Relaxed structures from a DFT study of these cases:
- rutile TiO2 with 2 Ga for Ti and 2 Sb for Ti in 8 formula units; lowest arrangement found, stress-free
- anatase TiO2 with 2 Ga for Ti and 2 Sb for Ti in 8 formula units; lowest arrangement found, stress-free
- α-PbO2-type TiO2 with 2 Ga for Ti and 2 Sb for Ti in 8 formula units; lowest arrangement found, stress-free

They can include metastable forms, forms that only their symmetry keeps from distorting, and reference structures, such as a clean host or a free molecule. Many lattices were held, and may come from another functional. Learned potentials proposed many of the starting structures, and made any amorphous part.

A crystal, started in the rutile structure (GaTi2SbO8), relaxed in PBEsol with the lattice free:
{"group": "Cmmm", "cell": {"a": 6.531, "b": 6.541, "c": 5.976}, "sites": [["Ga", "2a", 0, 0, 0], ["O", "4i", 0, 0.3092, 0], ["O", "4j", 0, 0.3074, 0.5], ["O", "8o", 0.1979, 0, 0.2485], ["Sb", "2d", 0, 0, 0.5], ["Ti", "4l", 0, 0.5, 0.2404]]}

A crystal, started in the rutile structure (GaTi2SbO8), relaxed in r2SCAN+rVV10 with the lattice free:
{"group": "Cmmm", "cell": {"a": 6.506, "b": 6.512, "c": 5.98}, "sites": [["Ga", "2a", 0, 0, 0], ["O", "4i", 0, 0.3081, 0], ["O", "4j", 0, 0.3062, 0.5], ["O", "8o", 0.1975, 0, 0.2494], ["Sb", "2d", 0, 0, 0.5], ["Ti", "4l", 0, 0.5, 0.2405]]}

A crystal, started in the rutile structure (GaTi2SbO8), relaxed in LDA with the lattice free:
{"group": "Cmmm", "cell": {"a": 6.472, "b": 6.48, "c": 5.934}, "sites": [["Ga", "2a", 0, 0, 0], ["O", "4i", 0, 0.3081, 0], ["O", "4j", 0, 0.3074, 0.5], ["O", "8o", 0.1982, 0, 0.2482], ["Sb", "2d", 0, 0, 0.5], ["Ti", "4l", 0, 0.5, 0.2404]]}

A crystal, started in the columbite structure (GaTi2SbO8), loosely relaxed in PBEsol with the lattice free:
{"group": "P2_1", "cell": {"a": 7.155, "b": 4.954, "c": 7.205, "beta": 101.33}, "sites": [["Ga", "2a", 0.0864, 0.2504, 0.6609], ["O", "2a", 0.0604, 0.4267, 0.4207], ["O", "2a", 0.0632, 0.0817, 0.9241], ["O", "2a", 0.1754, 0.5811, 0.8066], ["O", "2a", 0.1774, 0.9136, 0.3094], ["O", "2a", 0.33, 0.4217, 0.1902], ["O", "2a", 0.3345, 0.0794, 0.6962], ["O", "2a", 0.4449, 0.9251, 0.077], ["O", "2a", 0.4458, 0.5803, 0.5761], ["Sb", "2a", 0.0803, 0.2487, 0.1782], ["Ti", "2a", 0.4176, 0.7621, 0.8409], ["Ti", "2a", 0.428, 0.7515, 0.3408]]}

A crystal, started in the columbite structure (GaTi2SbO8), loosely relaxed in PBEsol with the lattice free:
{"group": "Pc", "cell": {"a": 7.165, "b": 4.95, "c": 7.199, "beta": 101.31}, "sites": [["Ga", "2a", 0.411, 0.4957, 0.0793], ["O", "2a", 0.0566, 0.1709, 0.1726], ["O", "2a", 0.1657, 0.3289, 0.5543], ["O", "2a", 0.3254, 0.1637, 0.9416], ["O", "2a", 0.4386, 0.3334, 0.3281], ["O", "2a", 0.5626, 0.1775, 0.6715], ["O", "2a", 0.6778, 0.3288, 0.0572], ["O", "2a", 0.8309, 0.1723, 0.4406], ["O", "2a", 0.9467, 0.3262, 0.8256], ["Sb", "2a", 0.579, 0.0033, 0.4191], ["Ti", "2a", 0.0828, 0.0096, 0.4136], ["Ti", "2a", 0.9267, 0.4987, 0.5948]]}

A crystal, started in the columbite structure (GaTi2SbO8), loosely relaxed in PBEsol with the lattice free:
{"group": "P2", "cell": {"a": 4.549, "b": 5.551, "c": 4.959, "beta": 90.21}, "sites": [["Ga", "1c", 0.5, 0.1748, 0], ["O", "2e", 0.2224, 0.3891, 0.1761], ["O", "2e", 0.2312, 0.6132, 0.6721], ["O", "2e", 0.2657, 0.8828, 0.165], ["O", "2e", 0.2683, 0.1186, 0.6684], ["Sb", "1d", 0.5, 0.8459, 0.5], ["Ti", "1a", 0, 0.6519, 0], ["Ti", "1b", 0, 0.3352, 0.5]]}

A crystal, started in the columbite structure (GaTi2SbO8), loosely relaxed in PBEsol with the lattice free:
{"group": "P2", "cell": {"a": 4.563, "b": 5.544, "c": 4.955, "beta": 90.17}, "sites": [["Ga", "1b", 0, 0.829, 0.5], ["O", "2e", 0.2266, 0.8817, 0.8323], ["O", "2e", 0.2309, 0.1059, 0.3258], ["O", "2e", 0.2661, 0.3785, 0.835], ["O", "2e", 0.2736, 0.608, 0.3218], ["Sb", "1d", 0.5, 0.3379, 0.5], ["Ti", "1a", 0, 0.1646, 0], ["Ti", "1c", 0.5, 0.6916, 0]]}

A crystal, started in the columbite structure (2 Ga, 16 O, 2 Sb and 4 Ti atoms), loosely relaxed in PBEsol with the lattice free:
24
Lattice="-0.0007 0.0044 4.957 4.5516 5.5335 0.0044 -4.5689 5.5479 0.0055" pbc="T T T"
O -1.221 2.142 0.43
O -1.037 4.908 0.392
O 3.506 4.923 0.4
O -1.227 7.646 0.416
Ti 0.045 0.929 1.175
Ti -2.335 3.838 1.228
Sb 2.311 3.645 1.261
Ti -0.046 6.47 1.303
O 1.222 2.119 2.071
O -3.521 4.904 2.078
O 1.03 4.911 2.105
O 1.216 7.673 2.065
O 3.5 6.156 2.846
O -1.243 3.429 2.863
O -1.023 6.141 2.862
O -1.224 8.9 2.909
Ti -0.005 4.639 3.741
Ga -2.278 7.361 3.72
Sb 2.285 7.415 3.727
Ga -0.029 10.194 3.721
O 1.208 3.433 4.561
O -3.532 6.179 4.596
O 1.029 6.154 4.585
O 1.243 8.937 4.598

A crystal, started in the columbite structure (GaTi2SbO8), relaxed in PBEsol with the lattice free:
{"group": "C2/c", "cell": {"a": 9.086, "b": 11.087, "c": 4.97, "beta": 90.16}, "sites": [["Ga", "4e", 0, 0.3336, 0.25], ["O", "8f", 0.1157, 0.309, 0.5834], ["O", "8f", 0.1169, 0.1911, 0.085], ["O", "8f", 0.1359, 0.0563, 0.5761], ["O", "8f", 0.1371, 0.4435, 0.0772], ["Sb", "4e", 0, 0.1707, 0.75], ["Ti", "8f", 0.2435, 0.4206, 0.7594]]}

A crystal, started in the columbite structure (GaTi2SbO8), loosely relaxed in r2SCAN+rVV10 with the lattice free:
{"group": "C2/c", "cell": {"a": 9.062, "b": 11.063, "c": 4.961, "beta": 90.08}, "sites": [["Ga", "4e", 0, 0.3338, 0.25], ["O", "8f", 0.1156, 0.3082, 0.5831], ["O", "8f", 0.1167, 0.1913, 0.0838], ["O", "8f", 0.1352, 0.0566, 0.5769], ["O", "8f", 0.1365, 0.4435, 0.0776], ["Sb", "4e", 0, 0.1707, 0.75], ["Ti", "8f", 0.2434, 0.4199, 0.7592]]}

A crystal, started in the columbite structure (GaTi2SbO8), loosely relaxed in LDA with the lattice free:
{"group": "C2/c", "cell": {"a": 9.006, "b": 10.994, "c": 4.93, "beta": 90.15}, "sites": [["Ga", "4e", 0, 0.3334, 0.25], ["O", "8f", 0.1157, 0.3088, 0.583], ["O", "8f", 0.1171, 0.1912, 0.0856], ["O", "8f", 0.1358, 0.0559, 0.5754], ["O", "8f", 0.1365, 0.4434, 0.0782], ["Sb", "4e", 0, 0.1704, 0.75], ["Ti", "8f", 0.2431, 0.4206, 0.759]]}
